Crystal record: Ru2AlP (Cmcm)

The starting structure is a guess, made by putting other elements into another crystal's structure, and relaxing or resizing it with learned potentials.

The geometry is from r2SCAN (our DFT code, 500 eV cutoff) under symmetry constraints. Single-point runs followed with the hybrid HSE06 (our DFT code). Values from PBEsol (our DFT code) and the machine-learned potential PET-MAD-S 1.6 follow a separate relaxation.

Computing times, on virtual CPUs of a shared Intel Xeon server
Method | k-points | One run
r2SCAN (our DFT code) | 11×6×11 | 2 min on 1 CPU
r2SCAN (VASP) | 11×6×11 | not given
PBEsol (our DFT code) | 11×6×11 | 66 s on 1 CPU
r2SCAN+rVV10 (our DFT code) | 11×6×11 | 73 s on 1 CPU
HSE06 (our DFT code) | 10×6×10 | 77 s on 8 CPUs
PET-MAD-S 1.6 | n/a | under 1 s on 1 CPU
One run is the wall time to compute the 8-atom cell from scratch, at fixed geometry with those k-points, plus any analysis of its bands, orbitals and charges, which differs between methods.

The formation energy's elemental references include orthorhombic P. HSE06 tends to make a metal's bands too wide and its moments too large, so a GGA is often nearer to measurement. The density of states is a broadened average over interpolated bands, and can be 20% or more from the value at the Fermi level itself.

Property | Method and value
Formation energy (eV/atom) | r2SCAN gives −0.669, PBEsol gives −0.638, PET-MAD-S 1.6 gives −0.681
Volume per atom (Å³) | r2SCAN gives 13.46, PBEsol gives 13.31, PET-MAD-S 1.6 gives 13.44
Density of states at E_F (states/eV per atom) | r2SCAN gives 0.32, HSE06 gives 0.19, PBEsol gives 0.36
Highest phonon at Γ (cm⁻¹) | PBEsol gives 476, PET-MAD-S 1.6 gives 491

It has no band gap in r2SCAN, and the states at the Fermi level are mainly Ru d. It has none in HSE06 either.

At 0 K, PBEsol finds it unstable against strain.

The crystal is orthorhombic (Cmcm). Its primitive cell in POSCAR format:
Ru2AlP
1.0
3.0804 0 0
0 0 5.8578
1.5402 -5.9654 0
Al P Ru
2 2 4
Direct
0.4965 0.75 0.007
0.5035 0.25 0.993
0.7164 0.75 0.5671
0.2836 0.25 0.4329
0.1306 0.5032 0.7389
0.8694 0.4968 0.2611
0.8694 0.0032 0.2611
0.1306 0.9968 0.7389